Relaxed surfaces of Ti4PdTe8 (P-3m1)

Miller indices refer to the conventional cell with roughly a = 7.7 Å, c = 6.6 Å. A slab's termination, or an adsorbate's site, needn't be the most stable one. Unless it was free, the lattice is the bulk crystal's, which may come from another functional.

A (0001) slab (4 Pd, 32 Te and 16 Ti atoms), relaxed in RPBE:
52
Lattice="7.7416 0 0 0 13.4089 0 0 0 28.4363" pbc="T T F"
Pd 0 0.035 7.995
Te 0 2.483 8.947
Te 2.082 12.154 8.949
Te 5.659 12.154 8.949
Te 3.871 2.267 9.066
Te 1.974 5.658 9.088
Te 5.768 5.658 9.088
Te 0 8.912 9.091
Te 3.871 8.851 9.08
Ti 0 13.408 10.637
Ti 3.871 13.401 10.736
Ti 1.927 3.414 10.755
Ti 5.815 3.414 10.755
Ti 0 6.674 10.798
Ti 1.967 10.024 10.78
Ti 5.774 10.024 10.78
Ti 3.871 6.701 10.911
Te 1.902 1.101 12.377
Te 5.84 1.101 12.377
Te 0 11.226 12.397
Te 3.871 4.393 12.52
Te 0 4.455 12.487
Te 1.876 7.861 12.538
Te 5.866 7.861 12.538
Te 3.871 11.196 12.452
Pd 3.871 6.692 14.103
Pd 0 0.013 14.333
Te 3.871 2.25 15.949
Te 0 2.312 15.917
Te 1.995 12.252 15.898
Te 5.747 12.252 15.898
Te 0 8.917 15.984
Te 3.871 8.888 16.039
Te 1.969 5.604 16.059
Te 5.772 5.604 16.059
Ti 0 0.004 17.525
Ti 3.871 0.031 17.638
Ti 1.944 3.291 17.681
Ti 5.797 3.291 17.681
Ti 0 6.713 17.701
Ti 1.903 10.09 17.656
Ti 5.838 10.09 17.656
Ti 3.871 6.706 17.799
Te 1.897 1.046 19.349
Te 5.844 1.046 19.349
Te 3.871 11.201 19.346
Te 0 4.438 19.37
Te 0 11.262 19.356
Te 3.871 4.222 19.489
Te 1.788 7.96 19.487
Te 5.953 7.96 19.487
Pd 3.871 6.67 20.441

A (0001) slab with Cl added as an adsorbate (1 Cl, 4 Pd, 32 Te and 16 Ti atoms), relaxed in RPBE with the first 27 atoms held:
53
Lattice="7.7416 0 0 0 13.4089 0 0 0 28.4363" pbc="T T F"
Pd 0 0.035 6.745
Te 0 2.483 7.697
Te 2.082 12.154 7.699
Te 5.659 12.154 7.699
Te 3.871 2.267 7.816
Te 1.974 5.658 7.838
Te 5.768 5.658 7.838
Te 0 8.912 7.841
Te 3.871 8.851 7.83
Ti 0 13.408 9.387
Ti 1.927 3.414 9.505
Ti 5.815 3.414 9.505
Ti 0 6.674 9.548
Ti 1.967 10.024 9.53
Ti 5.774 10.024 9.53
Ti 3.871 13.401 9.486
Ti 3.871 6.701 9.661
Te 1.902 1.101 11.127
Te 5.84 1.101 11.127
Te 0 11.226 11.147
Te 0 4.455 11.237
Te 3.871 11.196 11.202
Te 3.871 4.393 11.27
Te 1.876 7.861 11.288
Te 5.866 7.861 11.288
Pd 3.871 6.692 12.853
Pd 0 0.013 13.083
Te 0.001 2.312 14.672
Te 3.872 2.253 14.703
Te 1.992 12.248 14.67
Te 5.752 12.248 14.67
Te 1.981 5.619 14.803
Te 5.764 5.619 14.803
Te 0.001 8.917 14.754
Te 3.872 8.873 14.807
Ti 0.001 0.005 16.291
Ti 3.872 0.05 16.407
Ti 1.951 3.324 16.43
Ti 5.794 3.324 16.43
Ti 1.914 10.064 16.435
Ti 5.83 10.064 16.435
Ti 0.002 6.692 16.458
Ti 3.872 6.695 16.632
Te 1.898 1.075 18.105
Te 5.846 1.075 18.105
Te 0.001 4.428 18.133
Te 3.872 11.218 18.105
Te 0.001 11.251 18.12
Te 3.872 4.301 18.228
Te 1.827 7.913 18.239
Te 5.918 7.913 18.239
Pd 3.874 6.687 19.421
Cl 3.876 6.62 21.754
